Relaxed surfaces of InAsO3 (R-3)

Miller indices refer to the conventional cell with roughly a = 4.9 Å, c = 21.2 Å. A slab's termination, or an adsorbate's site, needn't be the most stable one. Unless it was free, the lattice is the bulk crystal's, which may come from another functional.

A (0001) slab (4 As, 4 In and 12 O atoms), relaxed in r2SCAN+rVV10:
20
Lattice="4.9096 0 0 -2.4548 4.2519 0 0 0 26.8662" pbc="T T F"
In 0 0 7.278
O -0.929 1.611 8.839
O 1.525 2.642 8.839
O -0.595 4.251 8.839
As 2.455 1.417 9.862
As 0 2.835 9.863
O 3.062 0.003 10.887
O 0.926 1.599 10.887
O 3.377 2.65 10.887
In 0 0 12.435
In 0 2.835 14.431
O 1.533 0.184 15.979
O 3.983 1.236 15.979
O 1.848 2.832 15.979
As 0 0 17.003
As 2.455 1.417 17.004
O 3.385 0.193 18.028
O 0.929 1.224 18.028
O 3.05 2.835 18.028
In 0 2.835 19.589

A (0001) slab (6 As, 6 In and 18 O atoms), relaxed in r2SCAN+rVV10 with the first 10 atoms held:
30
Lattice="4.9096 0 0 -2.4548 4.2519 0 0 0 34.1734" pbc="T T F"
In 0 2.835 14.477
O 1.531 0.186 16.044
O 3.982 1.233 16.044
O 1.851 2.832 16.044
As 0 0 17.086
As 2.455 1.417 17.087
O 3.382 0.184 18.13
O 0.924 1.231 18.13
O 3.059 2.837 18.13
In 0 2.835 19.696
In 0 0 7.354
O -0.93 1.612 8.914
O 1.524 2.641 8.914
O -0.594 4.251 8.914
As 2.455 1.417 9.938
As 0 2.835 9.94
O 3.061 0.002 10.964
O 0.927 1.6 10.964
O 3.377 2.649 10.964
In 0 0 12.511
In 2.455 1.417 21.663
O -0.606 1.415 23.209
O 1.532 3.02 23.209
O -0.927 4.069 23.209
As 0 0 24.235
As 0 2.835 24.234
O 0.594 1.418 25.259
O -1.524 3.028 25.259
O 0.93 4.057 25.259
In 2.455 1.417 26.82
